Relaxed structures from a DFT study of an O vacancy holding one H in amorphous In-Ga-Zn oxide (In:Ga:Zn = 3:1:2)

They can include metastable forms and reference structures, such as a clean host or a free molecule. Learned potentials proposed many of the starting structures, and made any amorphous part.

A periodic cell (Ga12HIn36O95Zn24, charge +1), relaxed in r2SCAN:
168
Lattice="12.8724 0 0 0 12.8724 0 0 0 12.8724" pbc="T T T"
O 0.706 3.151 0.122
O 8.339 9.374 0.06
O 8.95 5.104 0.219
O 4.577 2.413 0.306
In 1.796 7.743 0.325
Zn 8.054 11.361 0.447
In 11.508 11.86 0.461
In 2.323 11.977 0.53
Zn 2.417 2.158 0.618
O 3.674 10.491 0.629
Ga 11.879 2.411 0.875
Ga 7.147 5.311 1.024
O 12.152 5.275 1.023
In 5.762 0.903 1.173
Zn 8.477 2.467 1.183
Ga 11.937 8.671 1.355
O 12.192 0.656 1.452
O 7.687 7.024 1.466
Ga 4.858 7.425 1.477
Zn 10.322 5.02 1.637
O 10.469 7.593 1.551
O 3.079 7.158 1.749
Ga 0.762 4.406 1.814
O 10.23 2.914 1.899
O 7.061 3.715 1.912
O 2.254 0.603 2.02
O 2.519 3.695 1.99
In 4.583 3.931 1.989
In 7.503 9.003 2.02
O 11.498 10.354 2.031
O 7.222 11.016 2.075
O 5.477 5.819 2.17
O 0.724 8.565 2.185
O 7.584 1.089 2.264
Zn 4.583 10.526 2.305
O 5.499 8.756 2.586
O 12.679 2.96 2.66
O 5.007 12.388 2.665
O 5.074 2.134 2.975
In 0.479 0.843 3.321
O 1.111 5.59 3.304
O 9.547 5.344 3.366
In 2.122 7.845 3.534
In 3.641 0.801 3.633
Ga 10.922 2.865 3.619
In 9.819 7.354 3.612
In 7.081 12.386 3.613
In 7.002 2.701 3.729
O 3.316 9.783 3.661
O 8.641 9.002 3.77
In 12.396 9.954 4.052
O 0.82 11.725 4.052
Zn 2.364 4.02 4.21
Zn 5.588 5.874 4.204
O 4.287 4.376 4.282
O 11.668 7.791 4.403
O 11.557 1.293 4.501
O 2.103 1.955 4.614
O 9.045 2.64 4.628
O 8.861 11.843 4.633
In 4.989 8.893 4.727
O 3.653 7.156 4.808
In 12.659 5.867 4.858
O 6.359 10.654 4.861
O 11.366 4.089 5.02
Ga 8.175 10.204 5.046
O 6.788 1.035 5.145
O 6.899 4.356 5.105
O 6.377 7.386 5.07
Zn 10.549 12.582 5.09
O 1.099 8.924 5.174
In 9.043 4.718 5.33
In 2.33 10.763 5.251
O 3.618 12.584 5.486
O 9.277 6.789 5.781
O 11.499 11.025 5.767
Zn 5.186 3.844 5.944
O 1.769 5.094 5.851
Ga 8.242 1.639 6.089
Zn 5.213 11.581 6.199
Ga 3.131 6.258 6.316
O 4.089 9.953 6.366
In 11.256 2.427 6.452
In 2.762 1.333 6.609
O 9.82 0.885 6.652
In 7.545 7.48 6.741
O 8.431 9.613 6.786
O 12.642 6.536 6.859
Zn 10.798 7.202 6.878
O 4.601 2.411 7.088
Zn 10.219 10.318 7.141
O 0.051 0.938 7.228
O 4.434 5.274 7.217
O 1.453 10.681 7.242
O 9.423 3.897 7.255
In 0.692 8.499 7.294
Zn 0.873 5.022 7.61
O 2.64 7.53 7.629
O 11.439 8.917 7.686
In 12.617 11.793 7.718
O 7.496 2.135 7.757
O 2.047 2.838 7.811
O 12.336 3.664 7.757
O 6.181 11.962 7.808
Zn 4.236 8.717 7.875
O 6.154 8.459 7.996
O 7.367 5.799 8.071
In 5.726 1.078 8.276
Ga 7.718 3.905 8.438
O 10.681 11.755 8.436
O 3.366 0.358 8.485
Ga 0.466 2.234 8.467
Zn 9.55 0.676 8.577
In 7.148 10.27 8.573
In 3.724 3.822 8.689
Zn 5.57 6.086 8.692
O 10.186 6.546 8.657
In 2.835 11.272 8.904
In 10.748 4.441 8.979
H 3.53 9.586 9.129
O 10.657 2.154 9.207
O 1.978 5.084 9.204
O 5.905 3.925 9.381
O 0.504 8.181 9.487
Zn 8.555 6.334 9.745
In 10.893 8.31 9.675
O 8.86 9.659 9.682
O 0.873 11.493 9.678
O 8.812 4.33 9.941
O 8.44 12.704 9.893
O 4.416 6.833 9.986
In 2.298 7.031 9.958
O 5.453 1.172 10.344
O 0.46 2.013 10.269
Zn 3.417 1.063 10.509
O 12.196 4.641 10.51
O 6.113 10.249 10.538
In 10.038 11.409 10.48
O 3.354 3.107 10.651
Ga 11.478 1.788 10.78
O 3.733 11.589 10.835
O 11.336 9.895 10.941
Zn 5.634 12.151 10.943
In 1.337 3.949 11.04
In 0.524 9.756 11.011
O 7.566 7.198 11.092
Zn 0.734 12.857 11.076
O 11.66 0.01 11.216
Zn 7.577 9.153 11.175
O 10.444 6.989 11.273
In 5.628 3.151 11.409
Zn 5.692 6.609 11.443
O 2.428 8.742 11.422
Zn 8.085 0.678 11.548
Zn 9.144 3.725 11.739
In 4.308 9.689 11.657
O 1.518 6.024 11.846
In 12.19 6.12 11.98
O 2.267 0.726 12.061
O 7.704 2.418 12.199
O 10.771 2.627 12.223
O 5.95 4.976 12.452
O 9.567 12.113 12.514
O 12.713 8.191 12.575
O 0.57 11.209 12.61
O 6.615 12.576 12.552
O 5.158 8.046 12.658
In 9.084 7.325 12.778

A periodic cell (Ga12HIn36O95Zn24, charge +1), relaxed in HSE06:
168
Lattice="12.8724 0 0 0 12.8724 0 0 0 12.8724" pbc="T T T"
O 0.677 3.13 0.116
O 8.302 9.362 0.053
O 8.948 5.117 0.215
O 4.595 2.418 0.311
In 1.787 7.659 0.325
Zn 8.06 11.397 0.426
In 11.562 11.799 0.543
In 2.343 11.986 0.521
Zn 2.406 2.151 0.614
O 3.736 10.561 0.62
Ga 11.862 2.377 0.882
Ga 7.144 5.307 1.012
O 12.149 5.264 1.041
In 5.771 0.923 1.177
Zn 8.476 2.466 1.158
O 7.646 7.034 1.425
Ga 11.961 8.607 1.394
O 12.187 0.63 1.482
Ga 4.886 7.416 1.481
Zn 10.303 5.018 1.646
O 10.448 7.593 1.552
Ga 0.749 4.363 1.817
O 3.11 7.168 1.751
O 10.23 2.912 1.905
O 2.523 3.687 1.933
O 7.085 3.719 1.911
O 2.255 0.584 2.029
In 4.564 3.937 2.012
In 7.504 9.015 1.998
O 0.764 8.416 2.13
O 11.586 10.289 2.115
O 7.199 11.026 2.051
O 7.586 1.094 2.248
O 5.48 5.801 2.178
Zn 4.643 10.55 2.296
O 5.512 8.753 2.593
O 12.674 2.918 2.655
O 5.028 12.428 2.67
O 5.079 2.158 2.986
In 0.482 0.837 3.335
O 1.101 5.489 3.32
O 9.539 5.372 3.377
In 2.18 7.933 3.515
In 3.649 0.818 3.625
Ga 10.924 2.856 3.62
In 9.821 7.367 3.617
In 7.108 12.391 3.596
In 7.02 2.701 3.713
O 3.339 9.826 3.658
O 8.612 8.983 3.759
In 12.363 9.985 4.132
O 0.807 11.741 4.097
Zn 2.346 4.033 4.227
Zn 5.618 5.863 4.199
O 4.269 4.396 4.29
O 11.674 7.784 4.384
O 11.556 1.296 4.513
O 2.116 1.95 4.616
O 9.052 2.663 4.627
O 8.881 11.818 4.581
In 5 8.907 4.725
In 12.669 5.875 4.838
O 3.63 7.199 4.818
O 6.37 10.663 4.848
O 11.371 4.093 5.006
Ga 8.182 10.201 5.035
O 6.83 1.045 5.122
O 6.898 4.345 5.095
O 6.346 7.384 5.103
Zn 10.53 12.59 5.123
O 1.098 8.96 5.151
In 9.04 4.731 5.323
In 2.336 10.786 5.253
O 3.62 12.602 5.477
O 9.26 6.794 5.793
O 11.472 11.029 5.809
Zn 5.176 3.847 5.94
O 1.775 5.105 5.871
Ga 8.239 1.696 6.104
Zn 5.222 11.587 6.184
Ga 3.132 6.268 6.308
O 4.087 9.968 6.347
In 11.261 2.436 6.429
In 2.783 1.335 6.606
O 9.807 0.918 6.653
In 7.533 7.5 6.747
O 12.653 6.551 6.825
O 8.431 9.615 6.77
Zn 10.799 7.191 6.872
O 4.595 2.41 7.096
O 0.006 0.928 7.249
O 9.413 3.901 7.239
O 4.417 5.269 7.219
Zn 10.205 10.294 7.225
O 1.444 10.683 7.243
In 0.709 8.5 7.272
Zn 0.857 5.031 7.605
O 2.635 7.538 7.623
O 7.448 2.187 7.741
O 12.33 3.66 7.744
O 11.467 8.895 7.677
In 12.616 11.784 7.735
O 2.039 2.802 7.816
O 6.18 11.984 7.799
Zn 4.229 8.734 7.861
O 6.149 8.5 7.976
O 7.371 5.825 8.08
In 5.721 1.084 8.276
Ga 7.714 3.934 8.433
O 3.381 0.348 8.487
Ga 0.444 2.227 8.463
O 10.699 11.751 8.469
Zn 9.637 0.651 8.58
In 7.116 10.293 8.576
In 3.696 3.816 8.675
Zn 5.557 6.049 8.7
O 10.244 6.519 8.664
In 2.822 11.278 8.909
In 10.748 4.41 8.977
H 3.509 9.601 9.129
O 10.674 2.169 9.225
O 1.968 5.071 9.204
O 5.877 3.952 9.388
O 0.52 8.153 9.486
Zn 8.596 6.35 9.743
In 11.082 8.204 9.67
O 8.798 9.757 9.679
O 0.882 11.475 9.691
O 8.817 4.336 9.924
O 8.498 12.74 9.905
O 4.408 6.838 9.983
In 2.303 7.008 9.963
O 5.504 1.166 10.348
O 0.456 2.021 10.265
Zn 3.424 1.067 10.505
O 12.189 4.646 10.511
O 6.054 10.235 10.546
In 10.043 11.39 10.531
O 3.353 3.104 10.64
Ga 11.476 1.779 10.8
O 11.38 9.862 10.829
O 3.686 11.577 10.848
In 1.312 3.934 11.034
In 0.541 9.746 11.04
Zn 5.566 12.115 10.985
O 7.579 7.211 11.07
Zn 0.722 12.848 11.082
O 11.666 0.015 11.226
Zn 7.569 9.171 11.153
Zn 7.808 0.821 11.329
O 10.449 6.977 11.282
In 5.576 3.211 11.416
Zn 5.705 6.646 11.44
O 2.413 8.713 11.447
Zn 9.141 3.743 11.73
In 4.278 9.671 11.672
O 1.504 5.993 11.838
In 12.17 6.086 12.009
O 2.267 0.724 12.058
O 7.654 2.486 12.177
O 10.757 2.621 12.233
O 5.932 5.006 12.453
O 6.621 12.61 12.537
O 12.701 8.164 12.576
O 0.591 11.193 12.637
O 9.7 11.897 12.584
O 5.144 8.051 12.665
In 9.07 7.34 12.767

A periodic cell (Ga12In36O96Zn24), relaxed in r2SCAN:
168
Lattice="12.8724 0 0 0 12.8724 0 0 0 12.8724" pbc="T T T"
O 0.698 3.177 0.141
O 8.335 9.376 0.057
O 8.96 5.111 0.228
O 4.605 2.396 0.328
In 2.485 11.993 0.344
In 1.709 7.654 0.412
In 11.556 11.877 0.449
Zn 8.098 11.352 0.452
Zn 2.417 2.164 0.631
O 3.811 10.502 0.551
Ga 11.886 2.421 0.876
Ga 7.151 5.305 1.029
O 12.135 5.296 1.054
In 5.797 0.903 1.198
Zn 8.499 2.477 1.198
O 7.638 7.04 1.415
Ga 4.868 7.448 1.414
Ga 11.895 8.687 1.383
O 12.191 0.673 1.465
O 10.411 7.633 1.579
Zn 10.315 5.019 1.66
Ga 0.766 4.409 1.808
O 3.099 7.207 1.786
O 10.252 2.922 1.915
O 7.078 3.721 1.936
O 2.307 0.565 1.974
O 2.537 3.695 1.986
In 4.605 3.923 1.993
In 7.542 9.004 2.039
O 11.505 10.385 2.04
O 5.466 5.831 2.142
O 7.349 11.021 2.12
O 0.678 8.555 2.241
O 7.616 1.104 2.286
Zn 4.581 10.531 2.273
O 5.52 8.77 2.545
O 12.705 2.959 2.67
O 5.062 12.375 2.678
O 5.093 2.132 2.999
In 0.526 0.839 3.291
O 1.133 5.589 3.287
O 9.523 5.358 3.371
In 3.657 0.779 3.62
Ga 10.957 2.85 3.631
In 9.851 7.355 3.645
In 2.155 7.901 3.55
In 7.122 12.394 3.627
O 3.344 9.822 3.666
In 7.018 2.707 3.753
O 8.648 8.986 3.813
In 12.435 9.97 4.05
O 0.849 11.744 4.069
Zn 2.388 4.005 4.193
Zn 5.595 5.902 4.18
O 4.31 4.397 4.287
O 11.699 7.795 4.423
O 11.613 1.292 4.508
O 2.142 1.958 4.612
O 9.08 2.634 4.624
In 5.027 8.926 4.702
O 8.9 11.859 4.676
O 3.696 7.178 4.784
In 12.7 5.866 4.854
O 6.391 10.671 4.878
O 11.391 4.094 5.019
O 6.931 4.374 5.104
O 6.403 7.406 5.061
Ga 8.204 10.221 5.064
Zn 10.608 12.585 5.098
O 6.836 1.031 5.152
O 1.134 8.961 5.181
In 9.075 4.705 5.337
In 2.36 10.803 5.279
O 3.65 12.608 5.492
O 1.784 5.082 5.832
O 9.329 6.782 5.782
O 11.536 11.024 5.772
Zn 5.22 3.865 5.957
Ga 8.304 1.614 6.082
Zn 5.251 11.639 6.217
Ga 3.155 6.245 6.263
O 4.135 9.993 6.355
In 11.334 2.429 6.471
In 2.856 1.395 6.637
O 9.895 0.893 6.651
In 7.611 7.486 6.709
O 12.677 6.562 6.845
O 8.44 9.619 6.806
Zn 10.843 7.22 6.878
O 4.695 2.401 7.057
O 4.494 5.331 7.191
Zn 10.244 10.343 7.154
O 0.128 0.986 7.254
O 9.461 3.916 7.259
In 0.719 8.531 7.305
O 1.482 10.694 7.266
Zn 0.916 5.093 7.628
O 2.628 7.501 7.554
O 11.455 8.935 7.685
In 12.661 11.835 7.748
O 7.615 2.095 7.774
O 12.402 3.696 7.754
Zn 4.229 8.721 7.788
O 6.215 12.005 7.825
O 2.184 2.924 7.867
O 6.173 8.377 8.008
O 7.396 5.799 8.064
In 5.791 1.158 8.339
O 10.71 11.783 8.43
O 3.352 0.359 8.503
Ga 0.586 2.304 8.463
Ga 7.735 3.9 8.456
Zn 9.537 0.739 8.58
Zn 5.631 6.389 8.562
In 7.143 10.288 8.59
O 10.221 6.565 8.651
In 3.806 4.067 8.813
In 10.775 4.456 8.963
In 2.84 11.263 8.983
O 10.675 2.192 9.195
O 1.943 5.193 9.249
O 5.986 3.724 9.36
O 3.497 9.332 9.427
O 0.484 8.205 9.501
Zn 8.587 6.348 9.74
In 10.938 8.322 9.681
O 8.869 9.677 9.682
O 0.855 11.503 9.7
O 8.841 4.349 9.945
In 2.376 7.188 9.937
O 8.475 12.734 9.905
O 4.385 6.374 9.98
O 0.491 2.067 10.261
O 5.446 1.138 10.394
Zn 3.4 1.128 10.457
O 12.17 4.623 10.536
O 6.141 10.3 10.532
In 10.064 11.432 10.466
O 3.385 3.168 10.68
Ga 11.511 1.844 10.763
O 11.342 9.912 10.963
O 3.673 11.679 10.951
Zn 5.6 12.145 11.035
Zn 0.732 0.02 11.066
In 1.356 4.004 11.053
O 7.549 7.205 11.059
In 0.531 9.755 11.059
O 11.67 0.06 11.205
Zn 7.568 9.164 11.173
O 10.422 6.992 11.261
In 5.662 3.106 11.422
Zn 5.7 6.524 11.413
In 4.241 9.625 11.489
Zn 8.134 0.666 11.581
O 2.319 8.696 11.609
Zn 9.159 3.735 11.738
O 1.473 6.003 11.91
O 2.244 0.824 12.026
In 12.161 6.111 11.991
O 7.741 2.411 12.219
O 10.777 2.632 12.228
O 5.992 4.924 12.454
O 9.606 12.115 12.515
O 5.101 7.986 12.555
O 12.641 8.176 12.621
O 0.622 11.256 12.606
O 6.662 12.578 12.588
In 9.069 7.328 12.767

A periodic cell (Ga12HIn36O95Zn24, charge -1), relaxed in r2SCAN:
168
Lattice="12.8724 0 0 0 12.8724 0 0 0 12.8724" pbc="T T T"
O 8.278 9.339 0.073
O 4.649 2.242 0.249
O 0.605 2.962 0.175
O 8.87 5.103 0.217
In 2.489 12.007 0.303
In 11.533 11.941 0.403
Zn 8.127 11.3 0.466
O 3.715 10.444 0.646
Zn 2.306 2.085 0.701
Ga 11.813 2.455 0.946
Ga 7.124 5.315 1.042
O 11.86 4.991 1.106
In 5.783 0.796 1.184
Zn 8.449 2.431 1.187
Ga 11.949 8.783 1.307
O 7.607 7.03 1.445
O 12.113 0.683 1.522
Ga 4.75 7.452 1.507
O 10.495 7.635 1.549
In 4.647 3.88 1.65
Ga 0.79 4.503 1.626
O 2.939 7.399 1.714
Zn 10.097 4.894 1.76
O 2.581 3.669 1.941
O 7.04 3.717 1.924
O 11.365 10.459 1.872
O 2.312 0.528 1.993
O 10.165 2.834 2.001
In 7.497 8.988 2.075
O 7.299 11.007 2.105
O 5.357 5.809 2.19
O 7.552 1.088 2.291
Zn 4.508 10.561 2.355
O 5.473 8.771 2.575
O 12.707 2.958 2.724
O 0.311 8.758 2.653
O 5.044 12.405 2.723
O 5.001 2.291 3.034
O 1.11 5.547 3.236
In 0.499 0.886 3.305
O 9.271 5.384 3.381
In 1.989 7.976 3.503
In 9.909 7.318 3.621
O 3.243 9.847 3.647
In 7.121 12.358 3.642
In 3.65 0.833 3.652
In 6.974 2.678 3.744
Ga 10.985 2.824 3.672
O 8.651 8.93 3.817
Zn 2.336 3.916 4.016
Zn 5.751 5.769 4.135
In 12.423 10.127 4.053
O 0.83 11.844 4.128
O 11.59 1.304 4.596
O 2.114 1.968 4.619
O 4.143 4.614 4.633
O 8.907 11.82 4.646
O 9.005 2.636 4.662
O 11.61 7.498 4.712
In 4.929 8.869 4.687
O 3.439 7.321 4.847
O 6.392 10.626 4.85
In 12.757 5.739 4.927
O 6.813 0.992 5.134
O 11.312 4.09 5.05
O 6.87 4.35 5.099
O 6.271 7.338 5.109
Ga 8.203 10.188 5.058
Zn 10.567 12.612 5.13
O 1.043 9.053 5.253
In 2.327 10.825 5.312
In 9.049 4.704 5.37
O 3.622 12.627 5.503
O 1.699 4.948 5.85
O 9.248 6.76 5.813
O 11.488 11.038 5.768
Ga 3.312 5.838 5.863
Ga 8.255 1.607 6.092
Zn 5.265 3.817 6.093
O 4.129 10.014 6.234
Zn 5.243 11.64 6.182
In 11.271 2.461 6.562
O 9.844 0.891 6.683
In 2.815 1.396 6.684
In 7.569 7.506 6.697
Zn 10.892 7.237 6.763
O 8.422 9.614 6.808
O 4.726 2.237 6.916
O 12.75 6.548 6.961
Zn 10.24 10.323 7.179
O 0.148 1.032 7.282
O 9.471 3.921 7.296
O 4.436 5.312 7.266
In 0.729 8.529 7.319
O 1.504 10.731 7.333
Zn 0.983 5.124 7.709
O 11.45 8.928 7.682
O 6.282 12.028 7.748
O 7.567 2.135 7.758
O 12.404 3.727 7.81
O 2.665 7.71 7.838
Zn 4.14 8.92 7.793
In 12.682 11.871 7.777
O 2.247 2.974 7.951
O 6.106 8.407 7.992
O 7.358 5.806 8.067
In 5.76 1.141 8.315
O 10.715 11.781 8.435
Ga 0.623 2.352 8.486
Ga 7.731 3.914 8.473
Zn 5.58 6.478 8.483
O 3.307 0.386 8.577
Zn 9.516 0.722 8.604
O 10.206 6.572 8.647
In 7.098 10.301 8.576
H 4.337 10.305 8.72
In 3.778 4.224 9.008
In 10.796 4.511 9.022
In 2.826 11.254 9.132
O 10.627 2.209 9.221
O 5.972 3.705 9.374
O 1.854 5.193 9.443
O 0.36 8.166 9.586
Zn 8.554 6.379 9.706
In 11.059 8.228 9.687
O 8.793 9.69 9.681
O 0.811 11.588 9.709
In 2.381 7.235 9.887
O 8.449 12.711 9.904
O 8.826 4.378 9.96
O 4.427 6.281 9.972
O 0.427 2.083 10.274
O 5.473 1.124 10.364
In 10.039 11.373 10.446
Zn 3.408 1.152 10.479
O 2.604 9.393 10.494
O 6.098 10.244 10.567
O 12.143 4.68 10.665
Ga 11.453 1.842 10.791
O 3.371 3.18 10.784
O 11.321 9.867 11.002
Zn 5.678 12.159 10.995
Zn 0.702 0.074 11.073
O 7.519 7.153 11.095
In 0.535 9.775 11.057
O 3.756 11.764 11.095
O 11.635 0.056 11.218
In 1.274 3.919 11.183
Zn 7.57 9.12 11.159
O 10.456 7.014 11.341
In 5.711 3.038 11.396
Zn 5.671 6.481 11.447
Zn 8.203 0.634 11.62
Zn 9.153 3.733 11.735
In 4.312 9.701 11.669
O 2.213 0.848 12.021
O 7.729 2.395 12.202
In 12.086 6.087 12.228
O 10.686 2.584 12.266
O 9.554 12.131 12.47
O 5.82 4.86 12.574
O 5.046 7.935 12.616
O 0.629 11.259 12.593
O 6.695 12.528 12.583
In 2.143 7.336 12.698
O 0.055 8.13 12.704
O 1.282 5.426 12.774
In 9.065 7.327 12.808

A periodic cell (Ga12HIn36O95Zn24, charge -1), relaxed in HSE06:
168
Lattice="12.8724 0 0 0 12.8724 0 0 0 12.8724" pbc="T T T"
O 8.252 9.319 0.079
O 4.714 2.232 0.237
O 0.582 2.97 0.172
O 8.869 5.103 0.221
In 2.483 12.011 0.291
In 11.54 11.935 0.398
Zn 8.129 11.275 0.463
O 3.727 10.478 0.642
Zn 2.269 2.077 0.705
Ga 11.806 2.43 0.951
Ga 7.119 5.309 1.031
O 11.863 5.03 1.127
In 5.803 0.777 1.173
Zn 8.44 2.443 1.197
Ga 11.944 8.771 1.328
O 7.584 7.024 1.43
O 12.115 0.665 1.518
Ga 4.728 7.446 1.509
In 4.659 3.857 1.629
Ga 0.781 4.488 1.616
O 10.463 7.666 1.567
O 2.914 7.433 1.718
Zn 10.095 4.888 1.763
O 2.601 3.655 1.897
O 7.04 3.727 1.938
O 11.412 10.468 1.876
O 2.31 0.518 1.991
O 10.168 2.833 2.002
In 7.483 8.972 2.079
O 7.306 10.992 2.113
O 5.329 5.796 2.175
O 7.545 1.089 2.29
Zn 4.52 10.566 2.352
O 5.462 8.76 2.579
O 12.698 2.927 2.713
O 0.273 8.723 2.703
O 5.055 12.418 2.714
O 4.996 2.299 3.042
O 1.111 5.454 3.247
In 0.5 0.887 3.304
O 9.288 5.391 3.393
In 2.007 8.051 3.51
In 3.651 0.835 3.638
In 9.914 7.317 3.632
In 7.132 12.356 3.635
In 6.964 2.671 3.745
Ga 10.981 2.808 3.673
O 3.249 9.873 3.658
O 8.624 8.898 3.821
Zn 2.343 3.911 3.994
In 12.443 10.176 4.033
Zn 5.752 5.755 4.122
O 0.849 11.862 4.127
O 11.59 1.291 4.588
O 2.13 1.963 4.615
O 4.14 4.622 4.639
O 8.901 11.802 4.625
O 9.006 2.65 4.652
O 11.6 7.405 4.726
In 4.923 8.868 4.691
O 6.388 10.626 4.842
In 12.774 5.703 4.929
O 3.412 7.338 4.857
Ga 8.195 10.179 5.046
O 6.848 0.992 5.122
O 11.325 4.062 5.052
O 6.869 4.336 5.095
O 6.24 7.33 5.12
Zn 10.549 12.607 5.133
O 1.04 9.092 5.254
In 2.329 10.846 5.329
In 9.05 4.704 5.366
O 3.622 12.637 5.491
O 11.468 11.017 5.723
O 9.229 6.75 5.832
O 1.702 4.951 5.865
Ga 3.306 5.837 5.851
Ga 8.264 1.642 6.092
Zn 5.255 3.825 6.104
O 4.125 10.019 6.225
Zn 5.245 11.642 6.173
In 11.295 2.455 6.549
O 9.848 0.915 6.676
In 2.851 1.407 6.682
In 7.555 7.51 6.683
Zn 10.901 7.21 6.763
O 8.417 9.611 6.794
O 4.756 2.212 6.902
O 12.772 6.557 6.959
Zn 10.258 10.3 7.164
O 0.11 1.038 7.303
O 9.467 3.928 7.289
O 4.415 5.31 7.273
In 0.729 8.531 7.307
O 1.49 10.748 7.336
O 7.557 2.163 7.744
Zn 0.982 5.133 7.718
O 11.456 8.905 7.685
O 12.404 3.724 7.809
Zn 4.123 8.939 7.792
In 12.695 11.885 7.811
O 6.264 12.024 7.763
O 2.262 2.968 7.948
O 2.65 7.736 7.867
O 6.096 8.415 7.974
O 7.357 5.82 8.07
In 5.787 1.146 8.313
O 10.731 11.77 8.419
Ga 0.636 2.358 8.481
Ga 7.734 3.93 8.471
Zn 5.572 6.483 8.47
O 3.269 0.391 8.576
Zn 9.569 0.723 8.599
In 7.072 10.293 8.57
O 10.232 6.554 8.671
H 4.327 10.337 8.723
In 3.773 4.251 9.036
In 10.798 4.492 9.021
In 2.822 11.271 9.145
O 10.635 2.226 9.241
O 5.972 3.713 9.384
O 1.855 5.201 9.452
O 0.374 8.172 9.594
Zn 8.56 6.374 9.707
In 11.11 8.188 9.688
O 8.745 9.731 9.683
O 0.817 11.593 9.717
In 2.38 7.245 9.907
O 8.498 12.738 9.908
O 8.832 4.377 9.954
O 4.429 6.287 9.967
O 5.475 1.125 10.344
O 0.433 2.098 10.269
In 10.034 11.358 10.429
Zn 3.408 1.173 10.473
O 2.601 9.414 10.499
O 6.064 10.232 10.57
O 12.14 4.693 10.668
Ga 11.468 1.851 10.8
O 3.355 3.191 10.786
O 11.331 9.864 10.943
Zn 5.666 12.159 11.001
Zn 0.698 0.079 11.078
O 7.524 7.15 11.096
In 0.537 9.779 11.053
O 3.748 11.774 11.101
O 11.637 0.067 11.223
In 1.265 3.932 11.181
Zn 7.55 9.117 11.156
In 5.742 3.028 11.389
O 10.468 7.035 11.37
Zn 5.666 6.485 11.455
Zn 8.235 0.621 11.633
Zn 9.158 3.734 11.732
In 4.293 9.703 11.675
O 2.212 0.85 12.026
O 7.748 2.39 12.201
In 12.082 6.081 12.239
O 10.694 2.585 12.27
O 9.575 12.087 12.469
O 5.832 4.848 12.564
O 5.023 7.936 12.622
O 0.631 11.257 12.586
O 6.713 12.521 12.575
In 2.122 7.331 12.702
O 0.042 8.129 12.726
O 1.272 5.421 12.773
In 9.056 7.327 12.813
